Computed properties of CaMgCu2Sb2 (P-3m1)

CaMgCu2Sb2 was modelled from CaMgCu2P2 (P-3m1; itself a constructed crystal) by replacing P by Sb.

How was it computed?
The geometry is from r2SCAN (VASP, 500 eV cutoff) under symmetry constraints. Values from PBEsol (VASP), the machine-learned potential MACE-MPA-0 and optPBE-vdW (VASP) follow a separate relaxation.

Computing times, on virtual CPUs of a shared AMD EPYC server
Method | k-points | One run
r2SCAN (VASP) | 10×10×5 | not given
PBEsol (VASP) | 10×10×5 | not given
optPBE-vdW (VASP) | 10×10×5 | not given
r2SCAN+D3(BJ) (GPAW) | 10×10×5 | 3.9 min on 8 CPUs
HSE06 (VASP) | 8×8×4 | not given
MACE-MPA-0 | n/a | under 1 s on 1 CPU
One run is the wall time to compute the 6-atom cell from scratch, at fixed geometry with those k-points, plus any analysis of its bands, orbitals and charges, which differs between methods. HSE06 (VASP) takes its exact exchange from every second k-point along each axis.

Optical values are for the mean permittivity over polarisations, from direct transitions, broadened by 0.1 eV or more, and lack excitons, local fields and phonons. They have a k-mesh of their own (16×16×8), which can leave them a few per cent off. Free electrons have Gaussian fillings of 0.2 eV here, and an assumed damping of 0.1 eV. In tests on known metals, the reflectance of orange or red light was typically 5 points off, but up to 30 in coloured ones such as copper and gold. In tests on known crystals, the index and extinction at 193 nm were typically 0.1 off, and at times 0.6. optPBE-vdW is a nonlocal van der Waals functional whose exchange was fitted to molecular dimers.

Where are the atoms?
The crystal is trigonal (P-3m1). Its primitive cell in JSON:
{"lattice_angstrom": [[4.3922, 0.0, 0.0], [-2.1961, 3.8038, 0.0], [0.0, 0.0, 7.5773]], "species": ["Mg", "Sb", "Sb", "Ca", "Cu", "Cu"], "fractional": [[0.0, 0.0, 0.5], [0.3333, 0.6667, 0.7414], [0.6667, 0.3333, 0.2586], [0.0, 0.0, 0.0], [0.3333, 0.6667, 0.3484], [0.6667, 0.3333, 0.6516]]}

What does the calculation predict?
Property | r2SCAN | PBEsol | MACE-MPA-0 | optPBE-vdW
Formation energy (eV/atom) | −0.511 | −0.447 | −0.438 | −0.445
Volume per atom (Å³) | 21.10 | 20.50 | 21.58 | 21.70
Reflectance at 589 nm (%) | 48.2 | 51.8 | n/a | n/a
Refractive index at 589 nm | 4.81 | 4.86 | n/a | n/a
Extinction coefficient at 193 nm | 2.18 | 2.29 | n/a | n/a
Bulk modulus (GPa) | n/a | n/a | 54 | n/a

It has no band gap in r2SCAN.

What is known of its stability?
At 0 K, MACE-MPA-0 finds no imaginary vibration in a supercell of 24 atoms.